Relaxed point defects in Bi3VO7 (P-1)

Each is one defect in a periodic cell, named by the atoms that it adds and removes. Nearby atoms may have rearranged, and its site needn't be the most stable one. Unless it was free, the lattice is the bulk crystal's, which may come from another functional.

One interstitial Na atom (Bi24NaO56V8, atomic moments summing to 0.9 μB), loosely relaxed in HSE06:
89
Lattice="5.5054 -8.5269 0.0891 5.9641 8.5668 0.0122 0.7191 2.1506 14.0241" pbc="T T T"
Bi 1.57 -1.201 0.639
O 9.502 -2.572 0.708
O 3.73 -2.444 0.729
Bi 7.205 -0.851 0.771
Na 7.284 -3.806 0.91
O 3.021 0.413 1.193
O 5.151 3.449 1.159
O 5.663 -8.047 1.264
O 4.974 -5.201 1.329
O 8.774 0.6 1.305
O 5.923 0.765 1.293
V 4.574 4.913 1.826
V 4.321 -3.635 1.868
Bi 7.025 2.468 1.919
Bi 6.686 -6.416 2.065
O 5.836 -2.902 2.59
O 5.825 5.611 2.749
O 3.21 4.563 2.816
O 1.972 -1.131 2.985
Bi 3.953 -0.227 3.027
O 7.744 -0.99 3.06
Bi 9.759 -0.075 3.133
O 3.064 -3.923 3.155
O 3.129 1.525 3.848
O 6.03 2.243 3.835
O 5.631 -6.749 3.879
O 8.827 1.642 3.935
Bi 7.201 -2.588 4.289
Bi 7.518 5.856 4.325
Bi 4.268 3.034 4.861
Bi 10.061 3.034 4.981
O 3.104 -1.346 5.351
O 8.85 -1.251 5.421
O 5.816 -1.146 5.357
O 6.071 7.414 5.391
Bi 7.04 1.01 5.543
Bi 1.302 0.862 5.592
O 2.051 3.061 6.16
O 7.929 3.066 6.223
V 4.47 -1.687 6.344
O 5.062 1.653 6.275
V 4.686 6.876 6.315
O 10.814 1.587 6.405
O 4.784 5.243 6.447
O 4.583 -3.306 6.532
O 7.586 5.466 7.611
O 7.352 -3.077 7.694
V 7.46 -4.703 7.814
O 1.385 0.52 7.833
O 7.1 0.607 7.816
V 7.719 3.849 7.788
O 4.331 -0.89 7.895
O 10.042 -0.892 7.991
Bi 5.122 1.213 8.542
Bi 10.867 1.191 8.637
O 6.344 3.307 8.733
O 3.334 3.43 8.684
O 6.106 -5.251 8.796
O 9.072 3.518 8.79
Bi 2.144 -0.914 9.227
Bi 7.843 -0.816 9.234
Bi 4.903 4.786 9.707
Bi 4.72 -3.777 9.805
O 6.195 0.159 10.324
O 3.34 0.533 10.257
O 9.051 0.588 10.315
O 6.454 8.604 10.291
Bi 2.438 2.277 11.012
O 8.889 -2.427 11.099
Bi 8.209 2.337 11.128
O 4.415 3.289 11.087
O 10.202 3.255 11.136
O 9.168 6.11 11.169
O 6.547 5.212 11.271
O 6.368 -3.548 11.42
V 7.638 -2.74 12.224
Bi 5.165 -0.118 12.235
V 7.841 5.812 12.222
Bi 5.445 8.345 12.192
O 3.419 1.697 12.836
O 6.499 10.068 12.791
O 7.063 -1.246 12.862
O 6.236 1.584 12.917
O 9.173 1.733 12.944
O 7.317 7.304 12.911
Bi 4.922 3.267 13.418
O 8.299 4.664 13.373
O 2.73 4.864 13.42
Bi 10.735 3.23 13.469

One interstitial Na atom (Bi24NaO56V8, charge -2, atomic moments summing to 0.9 μB), loosely relaxed in HSE06:
89
Lattice="5.5054 -8.5269 0.0891 5.9641 8.5668 0.0122 0.7191 2.1506 14.0241" pbc="T T T"
O 3.184 -3.046 0.421
Bi 1.467 -1.165 0.648
Bi 7.192 -1.088 0.656
O 4.177 6.052 0.667
O 3.105 0.322 1.191
O 5.018 3.329 1.183
O 5.584 -7.97 1.348
O 4.936 -5.082 1.322
O 8.703 0.543 1.297
O 5.894 0.599 1.27
V 4.075 -3.653 1.706
Bi 6.954 2.341 1.835
V 4.834 4.94 1.759
Bi 6.802 -6.254 1.881
O 5.175 -2.417 2.18
O 6.375 5.456 2.253
O 7.676 -1.209 2.923
O 2.075 -1.102 2.982
O 3.094 -3.98 3.084
Bi 9.628 -0.262 3.094
Bi 4.064 -0.125 3.051
Bi 7.142 -3.286 3.205
O 3.92 4.938 3.221
O 3.169 1.711 3.775
O 6.043 2.083 3.771
O 5.91 -6.218 3.899
O 8.954 1.554 3.914
Bi 7.537 5.927 4.303
Bi 4.407 3.059 4.909
Bi 10.094 3.059 4.927
O 3.183 -1.522 5.316
O 6.14 7.406 5.319
O 8.934 -0.962 5.523
Bi 1.421 1.086 5.523
O 5.848 -1.134 5.638
Bi 7.078 0.883 5.581
Na 7.461 -2.645 6.036
O 2.232 3.071 6.205
O 5.089 1.557 6.29
O 7.845 3.019 6.255
V 4.759 6.978 6.309
V 4.494 -1.763 6.425
O 10.937 1.702 6.353
O 4.595 5.333 6.427
O 4.773 -3.372 6.698
O 7.636 5.458 7.542
O 7.154 0.503 7.831
O 1.449 0.622 7.819
V 7.697 3.838 7.779
O 4.23 -0.918 7.948
V 7.512 -4.793 7.967
O 10.228 -0.899 8.015
O 7.439 -3.11 8.188
Bi 5.145 1.145 8.531
Bi 10.918 1.267 8.63
O 6.286 3.338 8.693
O 9.027 3.465 8.812
O 3.35 3.152 8.923
O 6.08 -5.325 9.001
Bi 2.11 -0.873 9.219
Bi 7.946 -0.819 9.344
Bi 4.757 -3.744 9.736
Bi 4.828 4.753 9.696
O 6.205 0.045 10.304
O 3.38 0.509 10.277
O 6.482 8.768 10.311
O 9.104 0.684 10.367
Bi 2.543 2.312 11.012
O 6.596 5.397 10.983
Bi 8.28 2.469 11.137
O 3.215 -2.344 11.219
O 4.54 3.273 11.151
O 10.212 3.382 11.188
O 6.316 -3.221 11.273
O 8.962 -2.425 11.307
V 7.778 5.854 12.141
Bi 5.124 -0.225 12.162
Bi 5.383 8.416 12.17
V 7.588 -2.724 12.3
O 3.506 1.575 12.844
O 6.238 1.453 12.938
O 9.219 1.73 12.926
O 7.197 7.279 12.906
O 6.479 10.086 12.883
O 7.061 -1.259 13
O 8.055 4.559 13.209
O 7.929 -3.972 13.418
Bi 4.997 3.149 13.447
Bi 10.76 3.228 13.587

One interstitial Cu atom (Bi24CuO56V8, charge +1), loosely relaxed in r2SCAN:
89
Lattice="5.5054 -8.5269 0.0891 5.9641 8.5668 0.0122 0.7191 2.1506 14.0241" pbc="T T T"
Bi 1.429 -1.193 0.625
O 3.7 -2.569 0.726
Bi 7.167 -0.886 0.716
O 4.801 6.369 0.895
Cu 7.577 -3.761 0.952
O 5.239 3.573 1.039
O 2.903 0.481 1.182
O 5.884 0.78 1.196
O 5.567 -8.007 1.317
O 4.775 -5.195 1.288
O 8.71 0.657 1.31
V 4.282 -3.654 1.906
Bi 7.083 2.414 1.944
V 4.725 4.97 1.865
Bi 6.698 -6.336 2.009
O 8.561 -3.783 2.527
O 5.657 -2.943 2.707
O 1.885 -1.143 3.023
Bi 3.889 -0.151 3.009
O 3.045 -3.915 3.1
O 7.683 -0.954 3.059
Bi 9.76 -0.056 3.079
O 5.734 5.15 3.24
O 3.03 1.643 3.754
O 5.926 1.995 3.773
O 5.667 -6.629 3.85
O 8.812 1.68 3.894
Bi 7.257 -2.554 4.329
Bi 7.528 5.928 4.504
Bi 4.323 3.064 4.83
Bi 10.051 3.069 4.983
O 8.849 -1.285 5.416
O 3.124 -1.168 5.402
O 5.861 -1.168 5.375
Bi 7.042 0.974 5.529
O 6.093 7.422 5.459
Bi 1.328 0.955 5.611
O 2.106 3.111 6.139
O 7.866 3.105 6.172
O 5.043 1.667 6.256
V 4.482 -1.651 6.377
O 10.793 1.617 6.4
V 4.681 6.865 6.361
O 4.468 -3.3 6.519
O 4.813 5.219 6.505
O 7.332 -2.97 7.615
O 7.663 5.482 7.663
V 7.487 -4.611 7.793
O 7.081 0.626 7.829
V 7.716 3.83 7.776
O 1.443 0.614 7.862
O 4.397 -0.9 7.956
O 10.002 -0.872 8.021
Bi 5.116 1.299 8.564
Bi 10.878 1.231 8.663
O 6.337 3.321 8.737
O 3.361 3.569 8.691
O 6.128 -5.171 8.772
O 9.068 3.38 8.772
Bi 2.164 -0.921 9.215
Bi 7.793 -0.806 9.269
Bi 4.634 -3.715 9.695
Bi 4.92 4.811 9.811
O 9.108 0.566 10.336
O 6.466 8.596 10.323
O 3.42 0.433 10.385
O 6.256 0.392 10.366
O 8.956 5.969 11.009
O 8.863 -2.523 11.141
Bi 2.399 2.285 11.097
Bi 8.269 2.331 11.119
O 4.471 3.184 11.063
O 10.31 3.308 11.122
O 6.107 -2.662 11.209
O 6.362 5.151 11.635
Bi 5.007 -0.087 12.095
V 7.521 -2.791 12.188
V 7.819 5.793 12.306
Bi 5.515 8.368 12.257
O 3.503 1.548 12.819
O 6.623 10.13 12.761
O 7.627 -4.354 12.878
O 6.255 1.532 12.94
O 7.471 7.389 12.902
O 9.27 1.7 12.952
O 7.453 -1.518 13.362
Bi 4.976 3.233 13.381
Bi 10.76 3.321 13.491
O 8.46 4.703 13.457

One interstitial Cu atom (Bi24CuO56V8, charge +3), loosely relaxed in r2SCAN:
89
Lattice="5.5054 -8.5269 0.0891 5.9641 8.5668 0.0122 0.7191 2.1506 14.0241" pbc="T T T"
Bi 1.224 -1.284 0.37
Bi 7.356 -1.058 0.716
O 9.41 -2.341 0.789
O 4.013 -2.357 0.984
O 5.737 -8.006 1.181
O 4.841 -5.175 1.199
O 6.049 0.976 1.242
O 5.014 3.574 1.176
O 8.789 0.62 1.267
O 3.385 0.706 1.415
Bi 6.787 -6.266 1.884
Bi 7.505 2.476 1.862
V 4.32 4.947 1.87
V 4.364 -3.712 1.982
Cu 4.707 1.549 2.421
O 8.442 -4.078 2.883
O 1.72 -1.241 2.954
O 7.796 -1.103 3.028
O 8.913 4.592 2.973
O 5.413 5.652 3.03
O 5.582 -3.223 3.105
Bi 3.775 -0.84 3.095
Bi 9.825 -0.096 3.097
O 5.976 2.23 3.587
O 5.735 -6.624 3.794
O 3.431 1.475 3.789
O 8.833 1.693 3.79
Bi 7.328 -2.623 4.417
Bi 7.206 5.798 4.385
Bi 10.119 3.073 4.917
Bi 4.291 3.141 4.998
O 3.081 -1.539 5.255
O 5.79 -1.154 5.347
O 6.117 7.451 5.424
O 8.862 -1.095 5.453
Bi 1.355 0.926 5.525
Bi 7.062 0.943 5.582
O 2.203 3.074 6.116
O 7.924 3.037 6.173
V 4.463 -1.756 6.338
O 10.857 1.604 6.309
O 5.144 1.73 6.306
V 4.689 6.944 6.348
O 4.751 5.282 6.403
O 4.691 -3.374 6.602
O 7.622 5.464 7.558
O 7.457 -3.029 7.653
V 7.542 -4.672 7.809
O 4.286 -0.885 7.849
O 7.131 0.544 7.789
O 1.406 0.618 7.758
V 7.746 3.826 7.75
O 10.067 -0.871 8.033
Bi 5.147 1.223 8.583
Bi 10.892 1.282 8.619
O 6.386 3.287 8.749
O 3.41 3.473 8.699
O 6.168 -5.195 8.781
O 9.116 3.471 8.751
Bi 2.127 -0.884 9.166
Bi 7.903 -0.882 9.243
Bi 4.695 -3.711 9.743
Bi 4.97 4.77 9.799
O 6.285 0.197 10.34
O 3.356 0.519 10.277
O 9.13 0.556 10.345
O 6.429 8.673 10.256
Bi 2.463 2.269 11.042
O 8.976 6.037 10.991
Bi 8.222 2.334 11.08
O 4.482 3.158 11.069
O 10.263 3.278 11.101
O 8.91 -2.486 11.152
O 6.205 -3.156 11.434
O 6.455 5.028 11.595
Bi 5.294 8.339 12.089
V 7.616 -2.678 12.296
Bi 5.347 -0.145 12.259
V 7.846 5.812 12.271
O 6.499 10.015 12.775
O 6.337 1.638 12.875
O 9.257 1.699 12.899
O 7.346 7.351 12.882
O 7.246 -1.115 12.992
O 3.385 1.719 12.977
Bi 5.009 3.328 13.323
O 2.539 4.646 13.34
Bi 10.762 3.332 13.378
O 8.571 4.776 13.442

One interstitial Cu atom (Bi24CuO56V8, charge -1), loosely relaxed in r2SCAN:
89
Lattice="5.5054 -8.5269 0.0891 5.9641 8.5668 0.0122 0.7191 2.1506 14.0241" pbc="T T T"
O 3.279 3.506 0.063
O 3.774 -2.519 0.68
Bi 7.26 -1.019 0.743
Bi 1.587 -1.083 0.835
O 4.201 6.104 0.935
O 3.16 0.564 1.247
O 4.925 -5.063 1.339
O 6.015 0.725 1.272
O 8.768 0.54 1.35
V 3.795 4.436 1.364
O 5.631 -7.999 1.475
V 4.257 -3.585 1.925
Bi 6.773 -6.182 2.014
Bi 7.297 2.321 2.061
O 5.239 3.747 2.078
Cu 5.749 5.756 2.228
O 8.078 -4.084 2.695
O 8.849 4.546 2.905
O 5.378 -2.758 2.959
O 2.252 -1.005 3.041
O 7.748 -1.075 3.084
Bi 9.835 -0.188 3.104
Bi 4.219 -0.007 3.065
O 5.866 -6.311 3.947
O 3.207 1.705 3.861
O 8.92 1.668 3.877
O 6.104 1.899 3.88
Bi 7.416 5.975 4.223
Bi 7.172 -2.605 4.393
Bi 4.51 3.099 4.828
Bi 10.084 3.165 4.99
O 8.919 -1.397 5.42
O 5.918 -1.04 5.422
O 6.109 7.577 5.362
O 3.179 -0.987 5.604
Bi 1.448 1.051 5.597
Bi 7.171 0.964 5.655
O 7.891 3.138 6.23
O 2.283 3.172 6.191
O 5.18 1.735 6.32
V 4.798 6.916 6.339
V 4.536 -1.554 6.433
O 10.867 1.755 6.416
O 4.57 -3.228 6.467
O 5.094 5.291 6.514
O 7.467 -2.904 7.598
V 7.56 -4.543 7.826
O 1.507 0.677 7.873
O 7.151 0.675 7.922
V 7.766 3.813 7.855
O 7.866 5.462 7.869
O 10.093 -0.791 7.981
O 4.527 -0.878 8.073
Bi 5.16 1.329 8.622
Bi 10.943 1.275 8.655
O 6.151 -5.068 8.761
O 9.096 3.242 8.816
O 6.359 3.369 8.824
O 3.406 3.638 8.753
Bi 2.242 -0.841 9.256
Bi 7.851 -0.804 9.323
Bi 4.595 -3.686 9.691
Bi 4.971 4.888 9.862
O 6.374 0.457 10.419
O 3.458 0.555 10.361
O 9.186 0.573 10.389
O 6.5 8.598 10.355
O 6.235 -2.561 10.832
O 4.471 3.304 11.132
O 8.914 -2.438 11.236
Bi 2.464 2.339 11.184
Bi 8.238 2.302 11.168
O 10.327 3.393 11.197
O 9.115 6.174 11.179
O 6.561 5.085 11.518
V 7.43 -2.678 12.095
Bi 5.188 -0.106 12.204
Bi 5.455 8.382 12.244
V 7.885 5.824 12.354
O 7.254 -4.238 12.807
O 6.593 10.091 12.849
O 6.38 1.546 12.95
O 3.563 1.667 12.895
O 9.286 1.685 12.97
O 7.049 -1.323 13.063
O 7.313 7.296 13.056
Bi 5.089 3.28 13.448
Bi 10.856 3.293 13.488
O 8.47 4.735 13.531

One interstitial Cu atom (Bi24CuO56V8, charge -3), loosely relaxed in r2SCAN:
89
Lattice="5.5054 -8.5269 0.0891 5.9641 8.5668 0.0122 0.7191 2.1506 14.0241" pbc="T T T"
O 3.287 -3.035 0.348
Bi 1.397 -1.192 0.735
Bi 7.068 -1.14 0.919
V 3.999 4.737 1.242
O 5.025 -5.076 1.288
O 3.007 0.346 1.258
O 8.743 0.61 1.323
O 5.599 -7.95 1.359
O 5.905 0.618 1.379
O 4.924 3.304 1.559
V 4.223 -3.587 1.668
O 4.878 6.201 1.652
Bi 6.862 -6.189 1.96
O 7.924 -3.857 2.119
O 5.296 -2.285 2.069
Bi 6.982 2.341 2.051
O 3.132 -3.922 2.978
O 1.963 -1.155 3.079
O 7.859 -1.03 3.121
Bi 9.835 0.006 3.077
Bi 3.975 -0.174 3.2
Cu 5.132 5.393 3.577
O 5.759 -6.396 3.839
O 3.116 1.741 3.801
O 8.851 1.784 3.84
O 6.024 1.871 3.903
Bi 7.891 -2.85 4.265
Bi 7.571 5.776 4.496
Bi 10.082 3.199 4.931
Bi 4.49 3.05 4.963
O 3.331 -0.843 5.459
Bi 1.341 0.978 5.485
O 6.181 7.351 5.576
O 8.883 -1.218 5.723
O 6.062 -1.13 5.655
Bi 7.204 0.833 5.687
O 2.068 3.136 6.153
O 10.785 1.652 6.307
O 7.886 3.186 6.257
O 5.248 1.551 6.423
O 4.418 -3.166 6.53
V 4.582 -1.505 6.452
V 4.786 6.831 6.507
O 4.765 5.18 6.798
O 7.619 5.591 7.688
O 7.436 -3.054 7.839
O 1.449 0.666 7.753
V 7.735 3.943 7.822
V 7.478 -4.707 7.851
O 7.292 0.675 7.967
O 4.41 -0.83 8.11
O 10.253 -0.906 8.176
Bi 10.89 1.313 8.575
Bi 5.237 1.26 8.655
O 3.31 3.303 8.747
O 6.064 -5.202 8.782
O 6.354 3.405 8.783
O 9.088 3.532 8.833
Bi 2.173 -0.788 9.173
Bi 7.938 -0.836 9.351
Bi 4.843 4.826 9.685
Bi 4.696 -3.674 9.808
O 3.42 0.592 10.314
O 6.618 8.985 10.26
O 6.312 0.138 10.415
O 9.168 0.626 10.385
O 6.581 5.62 10.929
Bi 2.463 2.323 11.104
O 4.509 3.306 11.141
O 3.301 -2.369 11.225
O 8.925 -2.347 11.218
Bi 8.277 2.388 11.247
O 10.242 3.328 11.173
O 6.395 -3.367 11.274
Bi 5.388 8.453 12.046
V 7.794 5.887 12.127
Bi 5.072 -0.204 12.225
V 7.628 -2.736 12.312
O 3.442 1.607 12.893
O 7.302 7.307 12.946
O 6.538 10.093 12.932
O 6.954 -1.323 13.018
O 9.29 1.626 12.97
O 6.197 1.432 13.099
O 7.982 4.497 13.104
O 2.533 4.518 13.312
Bi 4.945 3.176 13.54
Bi 10.766 3.237 13.593
O 4.357 6.96 13.628

One interstitial Cu atom (Bi24CuO56V8, charge -2, atomic moments summing to 0.9 μB), loosely relaxed in r2SCAN:
89
Lattice="5.5054 -8.5269 0.0891 5.9641 8.5668 0.0122 0.7191 2.1506 14.0241" pbc="T T T"
O 3.009 -3.41 0.283
Bi 1.412 -1.127 0.584
O 9.605 -2.484 0.728
Bi 7.089 -1.135 0.706
O 5.083 3.359 1.098
O 3.02 0.376 1.215
O 5.667 -7.923 1.328
O 5.035 -5.078 1.284
O 8.702 0.534 1.349
O 5.88 0.61 1.299
V 4.086 -3.646 1.567
O 4.994 -2.165 1.649
Bi 7.001 2.332 1.84
V 4.49 4.829 1.778
Bi 6.861 -6.225 1.951
O 3.066 4.432 2.7
O 2.003 -1.217 2.941
O 5.686 5.435 2.864
O 3.172 -3.907 3.047
Bi 4.032 -0.264 3.023
O 7.665 -1.182 3.058
Bi 9.64 -0.254 3.15
O 3.15 1.598 3.793
O 6.055 2.107 3.773
O 5.883 -6.428 3.911
O 8.907 1.577 3.925
Bi 6.979 -2.97 4.072
Bi 7.516 5.822 4.318
Bi 4.324 3.083 4.822
Bi 10.138 3.037 4.93
O 3.148 -1.492 5.316
O 5.816 -1.187 5.401
O 6.239 7.368 5.384
Bi 7.071 0.929 5.535
Bi 1.451 0.96 5.547
O 9.048 -0.865 5.701
Cu 8.184 -2.674 6.188
O 5.068 1.638 6.245
O 2.279 2.943 6.184
O 7.907 3.029 6.242
V 4.501 -1.762 6.369
O 10.936 1.652 6.383
V 4.905 7.02 6.466
O 4.72 -3.4 6.621
O 4.714 5.33 6.592
O 7.615 5.497 7.539
V 7.539 -4.672 7.819
O 7.13 0.553 7.817
V 7.728 3.861 7.777
O 4.276 -0.896 7.894
O 1.487 0.64 7.87
O 7.483 -2.936 7.999
O 4.9 7.664 8.088
Bi 5.117 1.186 8.493
Bi 10.952 1.366 8.669
O 6.319 3.332 8.695
O 9.068 3.538 8.828
O 6.146 -5.203 8.948
O 3.326 3.274 8.882
Bi 2.094 -0.863 9.262
Bi 7.929 -0.773 9.322
Bi 4.873 4.794 9.668
Bi 4.783 -3.687 9.791
O 6.156 0.027 10.282
O 3.412 0.546 10.285
O 9.088 0.74 10.36
O 6.535 8.864 10.37
Bi 2.506 2.37 10.958
O 6.712 5.373 10.956
O 4.541 3.297 11.137
Bi 8.242 2.517 11.183
O 10.236 3.389 11.2
O 6.443 -3.322 11.292
O 3.307 -2.294 11.291
O 9.05 -2.341 11.293
Bi 5.086 -0.183 12.172
V 7.829 5.871 12.175
Bi 5.325 8.46 12.183
V 7.687 -2.696 12.31
O 6.261 1.501 12.923
O 3.476 1.608 12.852
O 7.157 7.284 12.896
O 6.454 10.12 12.938
O 7.097 -1.23 12.988
O 9.193 1.735 12.951
O 8.097 4.53 13.226
O 2.632 4.632 13.369
Bi 4.966 3.209 13.462
Bi 10.707 3.28 13.606

One interstitial Cu atom (Bi24CuO56V8, atomic moments summing to 0.8 μB), loosely relaxed in r2SCAN:
89
Lattice="5.5054 -8.5269 0.0891 5.9641 8.5668 0.0122 0.7191 2.1506 14.0241" pbc="T T T"
O 3.236 -3.035 0.371
Bi 1.427 -1.195 0.63
Bi 7.147 -1.093 0.718
O 4.248 6.132 0.692
O 5.088 3.401 1.094
O 3.011 0.349 1.194
O 5.627 -7.964 1.345
O 4.963 -5.127 1.281
O 5.896 0.63 1.281
O 8.712 0.555 1.314
V 4.175 -3.632 1.668
Bi 7.006 2.358 1.836
V 4.543 4.87 1.811
Bi 6.812 -6.264 1.922
O 5.31 -2.379 2.061
O 3.085 4.516 2.707
O 2.032 -1.225 2.943
O 5.753 5.372 2.929
Bi 4.023 -0.209 3.043
O 3.171 -3.938 3.063
O 7.724 -1.145 3.059
Bi 9.728 -0.176 3.091
O 3.133 1.63 3.776
O 6.033 2.101 3.778
O 5.824 -6.496 3.87
O 8.874 1.589 3.898
Bi 7.011 -2.874 4.038
Bi 7.563 5.84 4.362
Bi 4.379 3.056 4.804
Bi 10.111 3.004 4.944
O 3.157 -1.372 5.329
O 6.279 7.442 5.334
O 5.858 -1.228 5.392
Bi 7.078 0.914 5.539
Bi 1.422 0.975 5.536
O 9.051 -0.9 5.66
O 5.043 1.602 6.237
O 7.886 3.02 6.229
O 2.049 3.126 6.168
Cu 8.241 -2.585 6.279
V 4.5 -1.735 6.371
O 10.873 1.56 6.359
V 4.952 7.045 6.415
O 4.804 5.361 6.493
O 4.606 -3.378 6.584
O 7.637 5.488 7.542
O 7.124 0.554 7.822
V 7.7 3.849 7.769
V 7.444 -4.733 7.871
O 7.312 -3.029 7.863
O 4.317 -0.91 7.924
O 1.488 0.676 7.852
O 4.929 7.632 8.061
Bi 5.114 1.212 8.516
Bi 10.904 1.292 8.652
O 6.288 3.349 8.693
O 3.327 3.373 8.689
O 9.02 3.482 8.845
O 6.085 -5.218 8.855
Bi 2.102 -0.851 9.213
Bi 7.87 -0.787 9.334
Bi 4.665 -3.658 9.776
Bi 4.883 4.809 9.764
O 6.214 0.143 10.312
O 3.389 0.53 10.272
O 9.103 0.666 10.33
O 6.536 8.852 10.359
Bi 2.405 2.251 11.078
Bi 8.267 2.45 11.134
O 4.459 3.24 11.099
O 6.636 5.293 11.102
O 6.39 -3.202 11.161
O 3.282 -2.365 11.226
O 10.244 3.368 11.169
O 9.032 -2.36 11.33
Bi 5.103 -0.225 12.188
V 7.845 5.851 12.207
Bi 5.371 8.442 12.209
V 7.62 -2.723 12.274
O 3.429 1.569 12.848
O 9.237 1.705 12.925
O 7.265 7.308 12.911
O 6.527 10.135 12.855
O 7.053 -1.278 13.017
O 6.205 1.452 13.002
O 2.455 4.521 13.278
O 8.203 4.586 13.31
Bi 4.936 3.176 13.44
Bi 10.736 3.282 13.566

One interstitial Cu atom (Bi24CuO56V8, charge +2, atomic moments summing to 0.9 μB), loosely relaxed in r2SCAN:
89
Lattice="5.5054 -8.5269 0.0891 5.9641 8.5668 0.0122 0.7191 2.1506 14.0241" pbc="T T T"
Bi 1.284 -1.23 0.423
Bi 7.272 -0.989 0.724
O 9.575 -2.372 0.786
O 4.038 -2.35 0.945
O 5.716 -7.977 1.185
O 4.826 -5.149 1.196
O 6.103 0.88 1.203
O 5.051 3.489 1.19
O 8.816 0.614 1.279
O 3.24 0.699 1.361
Bi 6.801 -6.262 1.888
Bi 7.473 2.447 1.898
V 4.41 4.927 1.865
V 4.35 -3.685 1.974
Cu 4.646 1.714 2.338
O 2.988 4.504 2.766
O 8.883 4.599 2.937
O 1.743 -1.193 2.984
O 7.782 -1.07 3.032
O 5.511 5.593 3.033
O 5.565 -3.233 3.113
Bi 3.778 -0.664 3.104
Bi 9.837 -0.106 3.09
O 6.004 2.26 3.654
O 5.712 -6.663 3.791
O 3.354 1.475 3.828
O 8.839 1.676 3.796
Bi 7.335 -2.618 4.395
Bi 7.292 5.812 4.382
Bi 10.132 3.075 4.911
Bi 4.305 3.106 4.97
O 3.103 -1.484 5.273
O 5.809 -1.162 5.354
O 6.11 7.423 5.435
O 8.861 -1.117 5.462
Bi 1.341 0.917 5.535
Bi 7.06 0.969 5.549
O 2.146 3.081 6.124
O 7.929 3.036 6.172
V 4.476 -1.749 6.338
O 10.832 1.615 6.322
O 5.13 1.703 6.307
O 4.748 5.256 6.422
V 4.688 6.92 6.355
O 4.669 -3.372 6.591
O 7.415 -3.016 7.647
O 7.623 5.46 7.552
V 7.744 3.823 7.745
V 7.514 -4.66 7.803
O 7.137 0.546 7.793
O 1.402 0.621 7.786
O 4.289 -0.892 7.858
O 10.08 -0.882 8.042
Bi 5.151 1.204 8.573
Bi 10.883 1.273 8.63
O 6.38 3.286 8.732
O 3.391 3.486 8.686
O 6.154 -5.195 8.791
O 9.108 3.467 8.753
Bi 2.114 -0.884 9.17
Bi 7.898 -0.876 9.238
Bi 4.691 -3.716 9.74
Bi 4.963 4.765 9.782
O 6.257 0.151 10.334
O 3.354 0.508 10.263
O 9.116 0.561 10.344
O 6.438 8.683 10.283
Bi 2.447 2.252 11.019
O 8.984 6.058 10.998
O 8.917 -2.504 11.144
Bi 8.234 2.339 11.093
O 4.472 3.159 11.058
O 10.26 3.277 11.105
O 6.216 -3.203 11.412
O 6.451 5.039 11.585
Bi 5.33 8.35 12.15
V 7.617 -2.705 12.279
Bi 5.321 -0.18 12.26
V 7.845 5.817 12.278
O 6.52 10.034 12.803
O 6.313 1.597 12.874
O 3.392 1.688 12.924
O 9.249 1.715 12.919
O 7.343 7.361 12.897
O 7.23 -1.152 12.961
Bi 4.981 3.284 13.327
O 2.54 4.63 13.34
Bi 10.763 3.333 13.41
O 8.579 4.785 13.443

One interstitial Cu atom (Bi24CuO56V8, charge +3), loosely relaxed in HSE06:
89
Lattice="5.5054 -8.5269 0.0891 5.9641 8.5668 0.0122 0.7191 2.1506 14.0241" pbc="T T T"
Bi 1.222 -1.243 0.364
Bi 7.376 -1.056 0.704
O 9.376 -2.327 0.821
O 4.048 -2.373 1.008
O 5.757 -7.984 1.166
O 4.877 -5.161 1.207
O 6.057 1.011 1.244
O 5.047 3.649 1.184
O 8.768 0.624 1.276
O 3.458 0.674 1.431
Bi 6.75 -6.248 1.891
Bi 7.511 2.48 1.859
V 4.335 4.977 1.89
V 4.387 -3.711 1.993
Cu 4.74 1.541 2.425
O 2.979 4.464 2.825
O 1.748 -1.245 2.946
O 7.772 -1.107 3.023
O 8.951 4.586 2.962
O 5.425 5.699 3.026
O 5.595 -3.238 3.113
Bi 3.773 -0.841 3.103
Bi 9.755 -0.115 3.117
O 5.974 2.249 3.567
O 5.74 -6.581 3.798
O 3.482 1.464 3.778
O 8.828 1.69 3.794
Bi 7.322 -2.621 4.415
Bi 7.211 5.825 4.363
Bi 10.105 3.058 4.913
Bi 4.285 3.118 4.991
O 3.083 -1.521 5.265
O 5.79 -1.164 5.361
O 8.877 -1.077 5.415
O 6.118 7.444 5.407
Bi 1.332 0.929 5.536
Bi 7.047 0.957 5.612
O 2.224 3.049 6.146
O 7.919 3.014 6.22
V 4.459 -1.745 6.336
O 10.854 1.604 6.301
O 5.139 1.728 6.307
V 4.683 6.96 6.319
O 4.723 5.32 6.385
O 4.662 -3.342 6.598
O 7.583 5.419 7.592
O 7.436 -3.064 7.653
V 7.533 -4.682 7.821
O 4.277 -0.883 7.841
O 7.108 0.518 7.785
O 1.377 0.58 7.751
V 7.734 3.806 7.781
O 10.05 -0.856 7.991
Bi 5.147 1.185 8.582
Bi 10.889 1.251 8.601
O 3.381 3.487 8.73
O 6.16 -5.204 8.776
O 6.379 3.258 8.76
O 9.095 3.477 8.789
Bi 2.128 -0.873 9.171
Bi 7.906 -0.872 9.247
Bi 4.699 -3.731 9.75
Bi 4.981 4.75 9.797
O 6.394 8.622 10.233
O 6.251 0.134 10.325
O 3.322 0.548 10.251
O 9.104 0.57 10.324
Bi 2.497 2.303 11.031
O 8.988 6.044 11.007
O 8.903 -2.503 11.128
Bi 8.248 2.344 11.073
O 4.492 3.161 11.075
O 10.26 3.282 11.118
O 6.228 -3.185 11.435
O 6.488 5.023 11.57
Bi 5.345 8.321 12.088
V 7.627 -2.686 12.276
Bi 5.384 -0.173 12.265
V 7.849 5.813 12.258
O 7.313 7.347 12.84
O 6.486 10.009 12.788
O 6.318 1.62 12.875
O 9.245 1.724 12.907
O 7.256 -1.124 12.958
O 3.362 1.759 12.978
Bi 5.01 3.289 13.336
O 2.559 4.682 13.326
Bi 10.746 3.31 13.374
O 8.571 4.817 13.445
